Relaxed structures from a DFT study of the etch step *Zn + *OH + HBr(g) → *Zn-Br + H2O(g) (HBr turning OH into H2O) on hydroxylated wurtzite ZnO(0001), with 5.6 bridging OH per nm²

They can include metastable forms, forms that only their symmetry keeps from distorting, and reference structures, such as a clean host or a free molecule. Many lattices were held, and may come from another functional. Learned potentials proposed many of the starting structures, and made any amorphous part.

A slab (1 Br, 13 H, 54 O and 48 Zn atoms), relaxed in r2SCAN+rVV10 with the first 54 atoms held:
116
Lattice="11.174 0 0 -5.587 9.677 0 0 0 27.5" pbc="T T F"
H 0.863 1.576 6
H 6.45 1.576 6
H 0.863 4.802 6
H 6.45 4.801 6
H 0.863 8.027 6
H 6.45 8.027 6
O 0.86 1.577 6.964
O 6.447 1.577 6.964
O 3.672 3.197 6.997
O 9.259 3.197 6.997
O 0.86 4.803 6.964
O 6.447 4.803 6.964
O -1.915 6.423 6.997
O 3.672 6.423 6.997
O 0.86 8.028 6.964
O 6.447 8.029 6.964
O -1.915 9.648 6.997
O 3.672 9.649 6.997
Zn 4.475 1.585 7.592
Zn 10.062 1.585 7.592
Zn 1.898 3.19 7.625
Zn 7.486 3.19 7.625
Zn -1.112 4.81 7.592
Zn 4.475 4.81 7.592
Zn -3.689 6.416 7.625
Zn 1.899 6.416 7.625
Zn -1.112 8.036 7.592
Zn 4.475 8.036 7.592
Zn -3.689 9.642 7.625
Zn 1.898 9.642 7.625
O 4.606 1.587 9.586
O 10.193 1.587 9.586
O 1.751 3.179 9.559
O 7.339 3.179 9.559
O -0.981 4.812 9.586
O 4.606 4.812 9.586
O 1.752 6.405 9.559
O 7.339 6.405 9.559
O -0.981 8.038 9.586
O 4.606 8.038 9.586
O -3.836 9.63 9.559
O 1.751 9.63 9.559
Zn 3.638 3.2 10.166
Zn 9.225 3.2 10.166
Zn -1.949 6.425 10.166
Zn 3.638 6.425 10.166
Zn -1.949 9.651 10.166
Zn 3.638 9.651 10.166
Zn 0.864 1.565 10.272
Zn 6.451 1.565 10.272
Zn 0.864 4.791 10.272
Zn 6.451 4.79 10.272
Zn 0.864 8.016 10.272
Zn 6.451 8.016 10.272
O 3.577 3.182 12.124
O 9.169 3.155 12.135
O -2.01 6.409 12.138
O 3.591 6.413 12.137
O -1.979 9.62 12.135
O 3.626 9.672 12.139
O 0.902 1.563 12.233
O 6.433 1.584 12.22
O 0.88 4.832 12.234
O 6.435 4.817 12.228
O 6.476 8.007 12.222
O 0.882 8.062 12.246
Zn 4.528 1.578 12.74
Zn -1.048 4.785 12.661
Zn 4.53 4.782 12.747
Zn -1.038 8.009 12.728
Zn 4.568 8.032 12.682
Zn 10.187 1.59 12.772
Zn 7.4 0.016 12.906
Zn 1.781 3.196 12.942
Zn 7.334 3.201 12.91
Zn 1.792 6.449 12.924
Zn -3.788 9.612 12.936
Zn 7.356 6.403 12.98
O -1.065 4.713 14.589
O 4.52 8.016 14.605
O 4.465 1.547 14.668
O -0.92 1.614 14.734
O 4.431 4.731 14.675
O -1.021 7.93 14.685
O 7.46 0.095 14.909
O 1.705 3.249 14.917
O 7.318 3.2 14.882
O -3.749 9.505 14.917
O 7.377 6.357 14.98
O 1.778 6.53 14.981
Zn 9.197 3.138 15.272
Zn -1.885 6.317 15.346
Zn 3.717 6.405 15.329
Zn 0.727 4.888 15.368
Zn 0.785 8.198 15.396
Zn -1.861 9.579 15.4
Zn 3.772 9.654 15.352
Zn 3.619 3.119 15.519
Zn 0.875 1.442 15.602
Zn 6.237 1.623 15.575
Zn 6.211 4.769 15.604
Zn 6.257 7.968 15.596
O 5.372 3.161 16.732
O 5.269 6.389 16.71
O -0.2 9.534 16.687
O 5.278 9.548 16.715
O -0.539 5.726 16.868
O -1.488 3.371 17.297
H -1.1 4.312 17.305
H -0.77 2.789 17.585
H -0.248 6.296 17.588
H -0.31 9.559 17.643
Br 2.204 1.98 17.701
H 5.219 3.101 17.681
H 5.154 6.383 17.665
H 5.262 9.562 17.676

A slab (1 Br, 11 H, 53 O and 48 Zn atoms), relaxed in r2SCAN+rVV10 with the first 54 atoms held:
113
Lattice="11.174 0 0 -5.587 9.677 0 0 0 27.5" pbc="T T F"
H 0.863 1.576 6
H 6.45 1.576 6
H 0.863 4.802 6
H 6.45 4.801 6
H 0.863 8.027 6
H 6.45 8.027 6
O 0.86 1.577 6.964
O 6.447 1.577 6.964
O 3.672 3.197 6.997
O 9.259 3.197 6.997
O 0.86 4.803 6.964
O 6.447 4.803 6.964
O -1.915 6.423 6.997
O 3.672 6.423 6.997
O 0.86 8.028 6.964
O 6.447 8.029 6.964
O -1.915 9.648 6.997
O 3.672 9.649 6.997
Zn 4.475 1.585 7.592
Zn 10.062 1.585 7.592
Zn 1.898 3.19 7.625
Zn 7.486 3.19 7.625
Zn -1.112 4.81 7.592
Zn 4.475 4.81 7.592
Zn -3.689 6.416 7.625
Zn 1.899 6.416 7.625
Zn -1.112 8.036 7.592
Zn 4.475 8.036 7.592
Zn -3.689 9.642 7.625
Zn 1.898 9.642 7.625
O 4.606 1.587 9.586
O 10.193 1.587 9.586
O 1.751 3.179 9.559
O 7.339 3.179 9.559
O -0.981 4.812 9.586
O 4.606 4.812 9.586
O 1.752 6.405 9.559
O 7.339 6.405 9.559
O -0.981 8.038 9.586
O 4.606 8.038 9.586
O -3.836 9.63 9.559
O 1.751 9.63 9.559
Zn 3.638 3.2 10.166
Zn 9.225 3.2 10.166
Zn -1.949 6.425 10.166
Zn 3.638 6.425 10.166
Zn -1.949 9.651 10.166
Zn 3.638 9.651 10.166
Zn 0.864 1.565 10.272
Zn 6.451 1.565 10.272
Zn 0.864 4.791 10.272
Zn 6.451 4.79 10.272
Zn 0.864 8.016 10.272
Zn 6.451 8.016 10.272
O 3.578 3.19 12.129
O -2.001 6.421 12.141
O 3.611 6.416 12.13
O -1.983 9.638 12.124
O 3.609 9.669 12.143
O 0.912 1.572 12.235
O 6.437 1.552 12.216
O 9.186 3.176 12.166
O 0.894 4.829 12.234
O 6.433 4.83 12.225
O 6.485 8.008 12.22
O 0.885 8.062 12.228
Zn 4.527 1.582 12.743
Zn 10.201 1.561 12.737
Zn -1.016 4.827 12.668
Zn -1.028 8.04 12.725
Zn 4.575 8.037 12.682
Zn 7.292 3.188 12.848
Zn 4.528 4.786 12.762
Zn 1.805 6.465 12.909
Zn -3.78 9.613 12.939
Zn 1.79 3.202 12.973
Zn 7.368 6.41 12.987
Zn 1.8 9.661 12.969
O -1.023 4.76 14.636
O 4.565 8.051 14.604
O -0.914 1.627 14.725
O 4.496 1.577 14.664
O 4.457 4.741 14.693
O -1.027 8.001 14.657
O 7.313 3.189 14.835
Zn 9.184 3.162 14.925
O 1.846 6.543 14.912
O -3.743 9.522 14.91
O 7.453 0.036 14.961
O 1.708 3.261 14.956
O 7.411 6.352 14.989
Zn 3.754 6.436 15.318
Zn 0.791 4.936 15.402
Zn -1.849 6.389 15.359
Zn -1.853 9.628 15.425
Zn 3.768 9.662 15.37
Zn 3.659 3.127 15.537
Zn 0.886 1.455 15.628
Zn 6.261 1.588 15.593
Zn 6.241 4.783 15.608
Zn 6.289 7.991 15.595
Zn 0.73 8.091 15.575
O 5.489 3.188 16.739
O -0.228 6.253 16.688
O 5.299 6.439 16.709
O -0.199 9.58 16.713
O 5.304 9.615 16.71
Br 2.471 1.841 17.632
H -0.295 6.148 17.642
H 10.871 0.003 17.669
H 5.305 3.137 17.682
H 5.167 6.463 17.661
H -0.372 9.608 17.659

A slab (1 Br, 11 H, 53 O and 48 Zn atoms), relaxed in r2SCAN+rVV10 with the first 54 atoms held:
113
Lattice="11.174 0 0 -5.587 9.677 0 0 0 27.5" pbc="T T F"
H 0.863 1.576 6
H 6.45 1.576 6
H 0.863 4.802 6
H 6.45 4.801 6
H 0.863 8.027 6
H 6.45 8.027 6
O 0.86 1.577 6.964
O 6.447 1.577 6.964
O 3.672 3.197 6.997
O 9.259 3.197 6.997
O 0.86 4.803 6.964
O 6.447 4.803 6.964
O -1.915 6.423 6.997
O 3.672 6.423 6.997
O 0.86 8.028 6.964
O 6.447 8.029 6.964
O -1.915 9.648 6.997
O 3.672 9.649 6.997
Zn 4.475 1.585 7.592
Zn 10.062 1.585 7.592
Zn 1.898 3.19 7.625
Zn 7.486 3.19 7.625
Zn -1.112 4.81 7.592
Zn 4.475 4.81 7.592
Zn -3.689 6.416 7.625
Zn 1.899 6.416 7.625
Zn -1.112 8.036 7.592
Zn 4.475 8.036 7.592
Zn -3.689 9.642 7.625
Zn 1.898 9.642 7.625
O 4.606 1.587 9.586
O 10.193 1.587 9.586
O 1.751 3.179 9.559
O 7.339 3.179 9.559
O -0.981 4.812 9.586
O 4.606 4.812 9.586
O 1.752 6.405 9.559
O 7.339 6.405 9.559
O -0.981 8.038 9.586
O 4.606 8.038 9.586
O -3.836 9.63 9.559
O 1.751 9.63 9.559
Zn 3.638 3.2 10.166
Zn 9.225 3.2 10.166
Zn -1.949 6.425 10.166
Zn 3.638 6.425 10.166
Zn -1.949 9.651 10.166
Zn 3.638 9.651 10.166
Zn 0.864 1.565 10.272
Zn 6.451 1.565 10.272
Zn 0.864 4.791 10.272
Zn 6.451 4.79 10.272
Zn 0.864 8.016 10.272
Zn 6.451 8.016 10.272
O 3.589 3.17 12.14
O 9.157 3.2 12.148
O 3.586 6.373 12.149
O -1.969 6.458 12.143
O 3.647 9.625 12.112
O -1.982 9.658 12.145
O 0.859 1.586 12.203
O 6.495 1.58 12.232
O 0.866 4.831 12.22
O 0.869 7.994 12.224
O 6.472 8.021 12.212
O 6.465 4.801 12.271
Zn 4.586 1.581 12.723
Zn 10.139 1.586 12.723
Zn -1.038 4.816 12.706
Zn 4.563 7.993 12.696
Zn 4.542 4.771 12.754
Zn -1.017 8.063 12.783
Zn 1.821 9.6 12.846
Zn 1.744 3.202 12.9
Zn 7.399 6.439 12.921
Zn -3.825 9.657 12.896
Zn 7.367 3.184 12.992
Zn 1.782 6.412 13.001
O 10.106 1.58 14.648
O -1.108 4.834 14.634
O 4.575 7.901 14.621
O 4.672 1.592 14.679
O 4.534 4.636 14.723
O -1.025 8.168 14.745
O 1.94 9.526 14.778
O 1.693 3.219 14.856
O -3.732 6.484 14.93
O -3.85 9.668 14.86
O 1.818 6.394 15.006
O 7.335 3.184 15.087
Zn 3.615 0.081 15.304
Zn 3.561 3.065 15.312
Zn 3.794 9.569 15.294
Zn 9.306 3.195 15.366
Zn 6.355 4.902 15.43
Zn 3.731 6.321 15.371
Zn -1.821 6.492 15.361
Zn 6.473 1.382 15.475
Zn 6.307 8.053 15.549
Zn 0.691 1.594 15.649
Zn 0.651 4.804 15.591
Zn 0.769 8.058 15.684
O -0.306 3.208 16.72
O 5.356 6.24 16.707
O -0.289 6.432 16.733
O 5.325 9.56 16.684
O 6.159 0.029 16.91
H 5.448 0.165 17.546
Br 3.104 1.679 17.458
H 5.197 9.518 17.636
H -0.373 3.203 17.68
H 5.264 6.123 17.658
H -0.408 6.43 17.687

A slab (1 Br, 11 H, 53 O and 48 Zn atoms), relaxed in r2SCAN+rVV10 with the first 54 atoms held:
113
Lattice="11.174 0 0 -5.587 9.677 0 0 0 27.5" pbc="T T F"
H 0.863 1.576 6
H 6.45 1.576 6
H 0.863 4.802 6
H 6.45 4.802 6
H 0.863 8.027 6
H 6.45 8.027 6
O 0.86 1.577 6.964
O 6.447 1.577 6.964
O 3.672 3.197 6.997
O 9.259 3.197 6.997
O 0.86 4.803 6.964
O 6.447 4.803 6.964
O -1.915 6.423 6.997
O 3.672 6.423 6.997
O 0.86 8.028 6.964
O 6.447 8.029 6.964
O -1.915 9.648 6.997
O 3.672 9.648 6.997
Zn 4.475 1.585 7.592
Zn 10.062 1.585 7.592
Zn 1.898 3.19 7.626
Zn 7.486 3.19 7.626
Zn -1.112 4.81 7.592
Zn 4.475 4.81 7.592
Zn -3.688 6.416 7.626
Zn 1.898 6.416 7.626
Zn -1.112 8.036 7.592
Zn 4.475 8.036 7.592
Zn -3.688 9.642 7.626
Zn 1.898 9.642 7.626
O 4.606 1.587 9.586
O 10.193 1.587 9.586
O 1.752 3.179 9.559
O 7.339 3.179 9.559
O -0.981 4.812 9.586
O 4.606 4.812 9.586
O 1.752 6.405 9.559
O 7.339 6.405 9.559
O -0.981 8.038 9.586
O 4.606 8.038 9.586
O -3.836 9.63 9.559
O 1.752 9.63 9.559
Zn 3.638 3.2 10.166
Zn 9.225 3.2 10.166
Zn -1.949 6.425 10.166
Zn 3.638 6.425 10.166
Zn -1.949 9.651 10.166
Zn 3.638 9.651 10.166
Zn 0.864 1.565 10.272
Zn 6.451 1.565 10.272
Zn 0.864 4.791 10.272
Zn 6.451 4.79 10.272
Zn 0.864 8.016 10.272
Zn 6.451 8.016 10.272
O 3.594 3.175 12.134
O 9.191 3.207 12.129
O -1.994 6.434 12.134
O 3.603 6.402 12.129
O -2.02 9.643 12.117
O 3.56 9.643 12.146
O 0.864 1.583 12.222
O 0.891 4.774 12.226
O 6.478 4.821 12.227
O 6.449 8.009 12.223
O 6.476 1.575 12.252
O 0.889 8.02 12.252
Zn 4.546 1.557 12.709
Zn 10.134 1.578 12.705
Zn -1.021 4.826 12.7
Zn 4.567 4.786 12.701
Zn 4.545 8.032 12.707
Zn -1.041 8.052 12.709
Zn 7.384 3.215 12.916
Zn 1.798 6.378 12.918
Zn -3.835 9.633 12.921
Zn 1.792 3.165 12.972
Zn 7.379 6.428 12.976
Zn 1.768 9.636 12.989
O 4.55 1.481 14.64
O 10.066 1.582 14.635
O 4.566 4.737 14.631
O -1.017 4.87 14.63
O 4.476 8.024 14.636
O -1.038 8.121 14.639
O 7.428 3.27 14.919
O 1.838 6.325 14.922
O -3.891 9.635 14.881
O 1.834 3.137 14.971
O 7.419 6.457 14.975
O 1.719 9.636 15.091
Zn -1.837 3.247 15.314
Zn 3.746 6.36 15.318
Zn 6.324 1.691 15.442
Zn 3.748 3.117 15.363
Zn -1.841 6.486 15.365
Zn 0.734 7.904 15.447
Zn -2.011 9.639 15.4
Zn 3.687 9.642 15.375
Zn 0.66 1.555 15.589
Zn 0.723 4.752 15.577
Zn 6.305 4.842 15.582
Zn 6.243 8.044 15.591
O 5.362 3.074 16.687
O -0.27 3.228 16.69
O 5.311 6.382 16.692
O -0.231 6.539 16.694
O 5.265 9.643 16.717
H 5.183 2.782 17.589
H -0.375 3.275 17.645
H 5.204 6.345 17.647
H -0.419 6.852 17.587
H 5.209 9.646 17.677
Br -1.648 9.641 17.776

A slab (1 Br, 11 H, 53 O and 48 Zn atoms), relaxed in r2SCAN+rVV10 with the first 54 atoms held:
113
Lattice="11.174 0 0 -5.587 9.677 0 0 0 27.5" pbc="T T F"
H 0.863 1.576 6
H 6.45 1.576 6
H 0.863 4.802 6
H 6.45 4.801 6
H 0.863 8.027 6
H 6.45 8.027 6
O 0.86 1.577 6.964
O 6.447 1.577 6.964
O 3.672 3.197 6.997
O 9.259 3.197 6.997
O 0.86 4.803 6.964
O 6.447 4.803 6.964
O -1.915 6.423 6.997
O 3.672 6.423 6.997
O 0.86 8.028 6.964
O 6.447 8.029 6.964
O -1.915 9.648 6.997
O 3.672 9.649 6.997
Zn 4.475 1.585 7.592
Zn 10.062 1.585 7.592
Zn 1.898 3.19 7.625
Zn 7.486 3.19 7.625
Zn -1.112 4.81 7.592
Zn 4.475 4.81 7.592
Zn -3.689 6.416 7.625
Zn 1.899 6.416 7.625
Zn -1.112 8.036 7.592
Zn 4.475 8.036 7.592
Zn -3.689 9.642 7.625
Zn 1.898 9.642 7.625
O 4.606 1.587 9.586
O 10.193 1.587 9.586
O 1.751 3.179 9.559
O 7.339 3.179 9.559
O -0.981 4.812 9.586
O 4.606 4.812 9.586
O 1.752 6.405 9.559
O 7.339 6.405 9.559
O -0.981 8.038 9.586
O 4.606 8.038 9.586
O -3.836 9.63 9.559
O 1.751 9.63 9.559
Zn 3.638 3.2 10.166
Zn 9.225 3.2 10.166
Zn -1.949 6.425 10.166
Zn 3.638 6.425 10.166
Zn -1.949 9.651 10.166
Zn 3.638 9.651 10.166
Zn 0.864 1.565 10.272
Zn 6.451 1.565 10.272
Zn 0.864 4.791 10.272
Zn 6.451 4.79 10.272
Zn 0.864 8.016 10.272
Zn 6.451 8.016 10.272
O 3.561 3.188 12.141
O 9.163 3.189 12.127
O -1.998 6.402 12.134
O 3.601 6.421 12.126
O -1.984 9.633 12.126
O 3.592 9.654 12.134
O 0.891 1.572 12.247
O 6.464 1.566 12.229
O 0.889 4.797 12.247
O 6.462 4.802 12.229
O 0.895 8.038 12.225
O 6.483 8.008 12.226
Zn 4.553 1.581 12.695
Zn 10.142 1.59 12.705
Zn -1.035 4.788 12.704
Zn 4.55 4.795 12.694
Zn -1.02 8.014 12.684
Zn 4.568 8.039 12.682
Zn 7.353 3.184 12.945
Zn 1.797 6.429 12.928
Zn -3.788 9.617 12.927
Zn 1.769 3.185 12.994
Zn 7.374 6.4 12.974
Zn 1.79 9.645 12.971
O 4.498 1.586 14.623
O 10.137 1.633 14.64
O -1.039 4.748 14.639
O 4.5 4.794 14.622
O -1.021 7.997 14.612
O 4.564 8.059 14.609
O 7.329 3.186 14.933
O 1.839 6.467 14.926
O -3.749 9.582 14.926
O 7.41 6.383 14.979
O 1.825 9.667 14.976
O 1.73 3.188 15.07
Zn -1.846 6.388 15.335
Zn 3.744 6.444 15.31
Zn -1.844 9.612 15.311
Zn 3.742 9.669 15.336
Zn 3.688 3.19 15.361
Zn 9.218 3.191 15.372
Zn 0.725 1.474 15.495
Zn 0.723 4.901 15.5
Zn 6.246 1.584 15.59
Zn 6.246 4.787 15.593
Zn 6.291 7.994 15.589
Zn 0.71 8.057 15.588
O 5.268 3.191 16.72
O -0.228 6.402 16.671
O 5.298 6.418 16.696
O -0.285 9.64 16.694
O 5.356 9.655 16.671
H 10.819 0.209 17.598
Br -0.858 3.195 17.596
H -0.351 6.173 17.599
H 5.174 6.447 17.649
H -0.406 9.623 17.648
H 5.183 3.197 17.678

A slab (1 Br, 11 H, 53 O and 48 Zn atoms), relaxed in r2SCAN+rVV10 with the first 54 atoms held:
113
Lattice="11.174 0 0 -5.587 9.677 0 0 0 27.5" pbc="T T F"
H 0.863 1.576 6
H 6.45 1.576 6
H 0.863 4.802 6
H 6.45 4.801 6
H 0.863 8.027 6
H 6.45 8.027 6
O 0.86 1.577 6.964
O 6.447 1.577 6.964
O 3.672 3.197 6.997
O 9.259 3.197 6.997
O 0.86 4.803 6.964
O 6.447 4.803 6.964
O -1.915 6.423 6.997
O 3.672 6.423 6.997
O 0.86 8.028 6.964
O 6.447 8.029 6.964
O -1.915 9.648 6.997
O 3.672 9.649 6.997
Zn 4.475 1.585 7.592
Zn 10.062 1.585 7.592
Zn 1.898 3.19 7.625
Zn 7.486 3.19 7.625
Zn -1.112 4.81 7.592
Zn 4.475 4.81 7.592
Zn -3.689 6.416 7.625
Zn 1.899 6.416 7.625
Zn -1.112 8.036 7.592
Zn 4.475 8.036 7.592
Zn -3.689 9.642 7.625
Zn 1.898 9.642 7.625
O 4.606 1.587 9.586
O 10.193 1.587 9.586
O 1.751 3.179 9.559
O 7.339 3.179 9.559
O -0.981 4.812 9.586
O 4.606 4.812 9.586
O 1.752 6.405 9.559
O 7.339 6.405 9.559
O -0.981 8.038 9.586
O 4.606 8.038 9.586
O -3.836 9.63 9.559
O 1.751 9.63 9.559
Zn 3.638 3.2 10.166
Zn 9.225 3.2 10.166
Zn -1.949 6.425 10.166
Zn 3.638 6.425 10.166
Zn -1.949 9.651 10.166
Zn 3.638 9.651 10.166
Zn 0.864 1.565 10.272
Zn 6.451 1.565 10.272
Zn 0.864 4.791 10.272
Zn 6.451 4.79 10.272
Zn 0.864 8.016 10.272
Zn 6.451 8.016 10.272
O 3.57 3.185 12.133
O -2.008 6.424 12.135
O 3.588 6.41 12.137
O -1.979 9.622 12.128
O 3.625 9.666 12.136
O 0.916 1.571 12.235
O 6.425 1.566 12.211
O 9.174 3.166 12.155
O 0.898 4.824 12.231
O 6.424 4.836 12.225
O 6.476 8.003 12.22
O 0.88 8.055 12.245
Zn -1.021 4.823 12.638
Zn 4.515 1.576 12.746
Zn 10.204 1.568 12.736
Zn 4.569 8.02 12.684
Zn 7.288 3.199 12.849
Zn 4.52 4.783 12.762
Zn -1.038 8.024 12.758
Zn 7.398 0.003 12.914
Zn 1.791 6.447 12.94
Zn -3.781 9.606 12.933
Zn 1.783 3.201 12.988
Zn 7.369 6.409 12.992
O -1.037 4.749 14.575
O 4.536 8.028 14.607
O -0.913 1.631 14.721
O 4.488 1.554 14.668
O 4.434 4.735 14.693
O -1.034 7.965 14.702
O 7.307 3.199 14.835
O 7.476 0.088 14.903
Zn 9.181 3.165 14.93
O -3.75 9.501 14.897
O 1.698 3.253 14.977
O 7.4 6.347 14.988
O 1.792 6.532 14.979
Zn 3.721 6.42 15.338
Zn -1.862 6.337 15.412
Zn 0.78 8.182 15.427
Zn 3.781 9.663 15.353
Zn 3.647 3.113 15.532
Zn 0.726 4.894 15.469
Zn -1.863 9.612 15.454
Zn 0.886 1.436 15.62
Zn 6.256 1.61 15.581
Zn 6.225 4.785 15.608
Zn 6.277 7.974 15.587
O 5.47 3.187 16.734
O 5.277 6.426 16.71
O -0.134 9.548 16.695
O 5.305 9.603 16.699
O -0.495 5.802 16.816
Br 2.533 1.7 17.602
H -0.247 6.293 17.604
H -0.263 9.571 17.649
H 5.299 3.133 17.679
H 5.166 6.442 17.666
H 5.282 9.669 17.658
